Relaxed structures: Fm-3m Co(100) on I41md TaP(001)

9 cells of Co(100) on 5 of TaP(001), with [01-1] along [2-10]; the film is strained by −0.1% and −0.1% in the plane and +0.2% along its normal. The learned potential PET-MAD placed the film on the substrate, for up to three pairs of terminations. DFT then relaxed up to 6 Å on each side of the interface, with the rest of the substrate held and the rest of the film rigid, and the same atoms of each slab alone.

The interface (Co63P25Ta25), relaxed in r2SCAN+rVV10:
113
Lattice="3.3177 6.6354 0 -6.6354 3.3177 0 0 0 38.4" pbc="T T F"
P -1.655 1.647 6.773
P -4.973 4.965 6.773
P -1.655 4.965 6.773
P 1.663 4.965 6.773
P -1.655 8.282 6.773
Ta -3.311 3.304 7.688
Ta 0.007 3.304 7.688
Ta -3.311 6.622 7.688
Ta 0.007 6.622 7.688
Ta -3.311 9.94 7.688
P 0.003 1.648 9.627
P -3.315 4.966 9.627
P 0.003 4.966 9.627
P -3.315 8.284 9.627
P 0.003 8.284 9.627
Ta -4.975 3.307 10.593
Ta -1.658 3.307 10.593
Ta -4.975 6.625 10.593
Ta -1.658 6.625 10.593
Ta 1.66 6.625 10.593
P 0 0 12.468
P -3.318 3.318 12.468
P 0 3.318 12.468
P -3.318 6.635 12.468
P 0 6.635 12.468
Ta -1.659 1.659 13.412
Ta -4.976 4.976 13.412
Ta -1.659 4.976 13.412
Ta 1.659 4.976 13.412
Ta -1.659 8.294 13.412
P -4.973 3.313 15.291
P -1.653 3.314 15.289
P -4.969 6.64 15.291
P -1.652 6.637 15.294
P 1.663 6.633 15.291
Ta -3.311 1.655 16.229
Ta 0.008 1.66 16.222
Ta -3.31 4.975 16.213
Ta 0.007 4.972 16.236
Ta -3.312 8.296 16.235
P -1.646 1.63 18.118
P -4.948 4.98 18.11
P -1.67 4.975 18.124
P 1.671 4.988 18.141
P -1.653 8.283 18.144
Ta -3.281 3.287 19.027
Ta -0.009 3.304 19.045
Ta -6.581 3.355 19.038
Ta -3.339 6.639 19.039
Ta 0.001 6.608 19.037
Co -1.764 8.348 20.929
Co 1.575 3.962 21.122
Co -0.669 5.061 21.111
Co 0.412 1.713 21.151
Co -1.765 2.835 21.163
Co -4.027 4.005 21.236
Co -2.847 6.112 21.316
Co 2.594 6.135 21.274
Co 0.493 7.315 21.287
Co -3.454 2.315 22.903
Co -5.646 3.356 22.895
Co -0.105 3.402 22.878
Co -2.306 4.474 22.944
Co -4.566 5.625 22.94
Co 0.964 5.586 22.946
Co -1.196 6.739 22.903
Co -3.403 7.808 22.91
Co -1.188 1.192 22.954
Co 0.445 1.731 24.662
Co -1.768 2.842 24.662
Co -3.984 3.945 24.66
Co 1.552 3.942 24.664
Co -0.66 5.051 24.662
Co 2.66 6.149 24.662
Co -2.867 6.156 24.657
Co 0.445 7.269 24.658
Co -1.765 8.369 24.659
Co -1.213 1.18 26.43
Co -3.425 2.286 26.43
Co -5.636 3.391 26.43
Co -0.107 3.391 26.43
Co -2.319 4.497 26.43
Co -4.53 5.603 26.43
Co 0.999 5.603 26.43
Co -1.213 6.709 26.43
Co -3.425 7.815 26.43
Co 0.446 1.733 28.184
Co -1.766 2.839 28.184
Co -3.978 3.944 28.184
Co 1.552 3.945 28.184
Co -0.66 5.05 28.184
Co -2.872 6.156 28.184
Co 2.658 6.156 28.184
Co 0.446 7.262 28.184
Co -1.766 8.368 28.184
Co -1.213 1.18 29.938
Co -3.425 2.286 29.938
Co -5.636 3.391 29.938
Co -0.107 3.391 29.938
Co -2.319 4.497 29.938
Co -4.53 5.603 29.938
Co 0.999 5.603 29.938
Co -1.213 6.709 29.938
Co -3.425 7.815 29.938
Co 0.446 1.733 31.692
Co -1.766 2.839 31.692
Co -3.978 3.944 31.692
Co 1.552 3.945 31.692
Co -0.66 5.05 31.692
Co -2.872 6.156 31.692
Co 2.658 6.156 31.692
Co 0.446 7.262 31.692
Co -1.766 8.368 31.692

The strained slab of Fm-3m Co(100) alone (Co63), relaxed in r2SCAN+rVV10:
63
Lattice="3.3177 6.6354 0 -6.6354 3.3177 0 0 0 24" pbc="T T F"
Co 0.453 1.723 6.752
Co -1.759 2.829 6.752
Co -3.971 3.935 6.752
Co 1.558 3.935 6.752
Co -0.653 5.041 6.752
Co -2.865 6.147 6.752
Co 2.664 6.147 6.752
Co 0.453 7.253 6.752
Co -1.759 8.359 6.752
Co -1.206 1.17 8.469
Co -3.418 2.276 8.469
Co -5.63 3.382 8.469
Co -0.1 3.382 8.469
Co -2.312 4.488 8.469
Co -4.524 5.594 8.469
Co 1.006 5.594 8.469
Co -1.206 6.7 8.469
Co -3.418 7.806 8.469
Co 0.453 1.723 10.24
Co -1.759 2.829 10.24
Co -3.971 3.935 10.24
Co 1.558 3.935 10.24
Co -0.653 5.041 10.24
Co -2.865 6.147 10.24
Co 2.664 6.147 10.24
Co 0.453 7.253 10.24
Co -1.759 8.359 10.24
Co -1.206 1.17 12
Co -3.418 2.276 12
Co -5.63 3.382 12
Co -0.1 3.382 12
Co -2.312 4.488 12
Co -4.524 5.594 12
Co 1.006 5.594 12
Co -1.206 6.7 12
Co -3.418 7.806 12
Co 0.453 1.723 13.754
Co -1.759 2.829 13.754
Co -3.971 3.935 13.754
Co 1.558 3.935 13.754
Co -0.653 5.041 13.754
Co -2.865 6.147 13.754
Co 2.664 6.147 13.754
Co 0.453 7.253 13.754
Co -1.759 8.359 13.754
Co -1.206 1.17 15.508
Co -3.418 2.276 15.508
Co -5.63 3.382 15.508
Co -0.1 3.382 15.508
Co -2.312 4.488 15.508
Co -4.524 5.594 15.508
Co 1.006 5.594 15.508
Co -1.206 6.7 15.508
Co -3.418 7.806 15.508
Co 0.453 1.723 17.262
Co -1.759 2.829 17.262
Co -3.971 3.935 17.262
Co 1.558 3.935 17.262
Co -0.653 5.041 17.262
Co -2.865 6.147 17.262
Co 2.664 6.147 17.262
Co 0.453 7.253 17.262
Co -1.759 8.359 17.262
